Relaxed surfaces of Ca6SnO8 (Fm-3m)

Miller indices refer to the conventional cell with roughly a = 9.6 Å. A slab's termination, or an adsorbate's site, needn't be the most stable one. Unless it was free, the lattice is the bulk crystal's, which may come from another functional.

A (110) slab (18 Ca, 24 O and 3 Sn atoms), relaxed in RPBE:
45
Lattice="6.8658 0 0 0 9.7098 0 0 0 25.3187" pbc="T T F"
Ca 4.935 2.567 7.719
Ca 1.931 7.142 7.719
O 4.974 4.674 7.764
O 1.892 5.036 7.764
Ca 0 4.855 9.044
O 6.637 2.251 9.151
Sn 3.433 4.855 9.179
O 0.228 7.459 9.151
O 3.479 2.671 9.321
O 3.387 7.038 9.321
Ca 0 0 9.48
O 1.906 4.81 10.732
O 4.96 4.9 10.732
Ca 1.74 2.452 10.81
Ca 5.125 7.257 10.81
Ca 5.158 2.503 11.022
Ca 1.708 7.207 11.022
O 1.528 0.023 11.139
O 5.338 9.687 11.139
Sn 0 0 12.659
Ca 3.433 0 12.659
O 0 2.12 12.659
O 3.433 2.431 12.659
Ca 3.433 4.855 12.659
O 3.433 7.279 12.659
O 0 7.59 12.659
O 5.338 0.023 14.18
O 1.528 9.687 14.18
Ca 1.708 2.503 14.297
Ca 5.158 7.207 14.297
Ca 5.125 2.452 14.509
Ca 1.74 7.257 14.509
O 4.96 4.81 14.587
O 1.906 4.9 14.587
Ca 0 0 15.839
O 3.387 2.671 15.998
O 3.479 7.038 15.998
Sn 3.433 4.855 16.14
O 0.228 2.251 16.167
O 6.637 7.459 16.167
Ca 0 4.855 16.274
Ca 1.931 2.567 17.6
O 1.892 4.674 17.554
O 4.974 5.036 17.554
Ca 4.935 7.142 17.6

A (110) slab with H added as an adsorbate (18 Ca, 1 H, 24 O and 3 Sn atoms, net moment 0.8 μB), relaxed in RPBE with the first 32 atoms held:
46
Lattice="6.8658 0 0 0 9.7098 0 0 0 25.3187" pbc="T T F"
Ca 4.935 2.567 6.469
O 4.974 4.674 6.514
O 1.892 5.036 6.514
Ca 1.931 7.142 6.469
Ca 0 4.855 7.794
O 6.637 2.251 7.901
Sn 3.433 4.855 7.929
O 0.228 7.459 7.901
O 3.479 2.671 8.071
O 3.387 7.038 8.071
Ca 0 0 8.23
O 1.906 4.81 9.482
O 4.96 4.9 9.482
Ca 1.74 2.452 9.56
Ca 5.125 7.257 9.56
Ca 5.158 2.503 9.772
Ca 1.708 7.207 9.772
O 1.528 0.023 9.889
O 5.338 9.687 9.889
Sn 0 0 11.409
Ca 3.433 0 11.409
O 0 2.12 11.409
O 3.433 2.431 11.409
Ca 3.433 4.855 11.409
O 3.433 7.279 11.409
O 0 7.59 11.409
O 5.338 0.023 12.93
O 1.528 9.687 12.93
Ca 1.708 2.503 13.047
Ca 5.158 7.207 13.047
Ca 5.125 2.452 13.259
Ca 1.74 7.257 13.259
O 1.86 4.91 13.324
O 4.96 4.815 13.441
Ca 6.863 0.015 14.641
O 3.394 2.712 14.752
Sn 3.357 4.84 14.842
O 3.487 6.953 14.782
O 0.222 2.321 14.86
O 6.609 7.404 14.884
Ca 0.053 4.863 15.023
O 1.948 4.622 16.33
Ca 1.914 2.453 16.365
Ca 4.925 7.355 16.358
O 5.037 5.079 16.5
H 4.765 4.506 17.231
